Relaxed crystal structures

CaNiSn (Pnma), relaxed in r2SCAN:
{"group": "Pnma", "cell": {"a": 7.356, "b": 4.524, "c": 7.502}, "sites": [["Ca", "4c", 0.0177, 0.25, 0.188], ["Ni", "4c", 0.3139, 0.25, 0.9086], ["Sn", "4c", 0.1772, 0.25, 0.5863]]}

PaNiSn (Pnma), relaxed in r2SCAN:
{"group": "Pnma", "cell": {"a": 7.147, "b": 4.504, "c": 7.647}, "sites": [["Pa", "4c", 0.017, 0.25, 0.207], ["Ni", "4c", 0.2984, 0.25, 0.917], ["Sn", "4c", 0.1933, 0.25, 0.5887]]}

LaRuSn (Pnma), relaxed in r2SCAN:
{"group": "Pnma", "cell": {"a": 7.778, "b": 4.953, "c": 7.27}, "sites": [["La", "4c", 0.0392, 0.25, 0.1878], ["Ru", "4c", 0.351, 0.25, 0.9481], ["Sn", "4c", 0.1902, 0.25, 0.618]]}

ScNiSn (Pnma), relaxed in PBEsol:
{"group": "Pnma", "cell": {"a": 6.579, "b": 4.314, "c": 7.427}, "sites": [["Sc", "4c", 0.0107, 0.25, 0.208], ["Ni", "4c", 0.2915, 0.25, 0.9165], ["Sn", "4c", 0.1976, 0.25, 0.5874]]}

YScSn (Pnma), relaxed in r2SCAN:
{"group": "Pnma", "cell": {"a": 7.825, "b": 4.462, "c": 9.128}, "sites": [["Y", "4c", 0.0378, 0.25, 0.1706], ["Sn", "4c", 0.2539, 0.25, 0.8659], ["Sc", "4c", 0.1332, 0.25, 0.5563]]}

YMgSn (Pnma), relaxed in r2SCAN:
{"group": "Pnma", "cell": {"a": 7.531, "b": 4.486, "c": 9.019}, "sites": [["Y", "4c", 0.0294, 0.25, 0.1746], ["Sn", "4c", 0.2632, 0.25, 0.8752], ["Mg", "4c", 0.1469, 0.25, 0.5623]]}

SrRhSn (Pnma), relaxed in PBEsol:
{"group": "Pnma", "cell": {"a": 7.545, "b": 4.564, "c": 8.025}, "sites": [["Sr", "4c", 0.0244, 0.25, 0.1778], ["Rh", "4c", 0.2967, 0.25, 0.8864], ["Sn", "4c", 0.1549, 0.25, 0.5709]]}

NaRhSn (Pnma), relaxed in PBEsol:
{"group": "Pnma", "cell": {"a": 8.314, "b": 4.521, "c": 6.533}, "sites": [["Na", "4c", 0.0411, 0.25, 0.1517], ["Rh", "4c", 0.3802, 0.25, 0.9392], ["Sn", "4c", 0.1886, 0.25, 0.627]]}

ThRuSn (Pnma), relaxed in r2SCAN:
{"group": "Pnma", "cell": {"a": 7.854, "b": 4.792, "c": 7.274}, "sites": [["Th", "4c", 0.0291, 0.25, 0.1893], ["Ru", "4c", 0.3636, 0.25, 0.9428], ["Sn", "4c", 0.2009, 0.25, 0.6146]]}

PaRuSn (Pnma), relaxed in r2SCAN:
{"group": "Pnma", "cell": {"a": 7.14, "b": 5.088, "c": 7.3}, "sites": [["Pa", "4c", 0.0143, 0.25, 0.2], ["Ru", "4c", 0.2452, 0.25, 0.9816], ["Sn", "4c", 0.1669, 0.25, 0.6072]]}

PaRuSn (Pnma), relaxed in PBEsol:
{"group": "Pnma", "cell": {"a": 6.847, "b": 4.674, "c": 7.758}, "sites": [["Pa", "4c", 0.024, 0.25, 0.183], ["Ru", "4c", 0.2364, 0.25, 0.9272], ["Sn", "4c", 0.1538, 0.25, 0.5822]]}

PaRuSn (P-62m), relaxed in r2SCAN:
{"group": "P-62m", "cell": {"a": 7.379, "c": 3.993}, "sites": [["Pa", "3f", 0.5883, 0, 0], ["Sn", "3g", 0.2534, 0, 0.5], ["Ru", "1a", 0, 0, 0], ["Ru", "2d", "1/3", "2/3", 0.5]]}

PaRuSn (F-43m), relaxed in r2SCAN:
{"group": "F-43m", "cell": {"a": 6.549}, "sites": [["Pa", "4a", 0, 0, 0], ["Sn", "4b", 0.5, 0.5, 0.5], ["Ru", "4c", 0.25, 0.25, 0.25]]}

PaRuSn (C2/m), relaxed in r2SCAN:
{"group": "C2/m", "cell": {"a": 11.014, "b": 4.981, "c": 5.183, "beta": 102.1}, "sites": [["Pa", "4i", 0.1338, 0, 0.7961], ["Ru", "4i", 0.1677, 0, 0.236], ["Sn", "4i", 0.3963, 0, 0.6272]]}
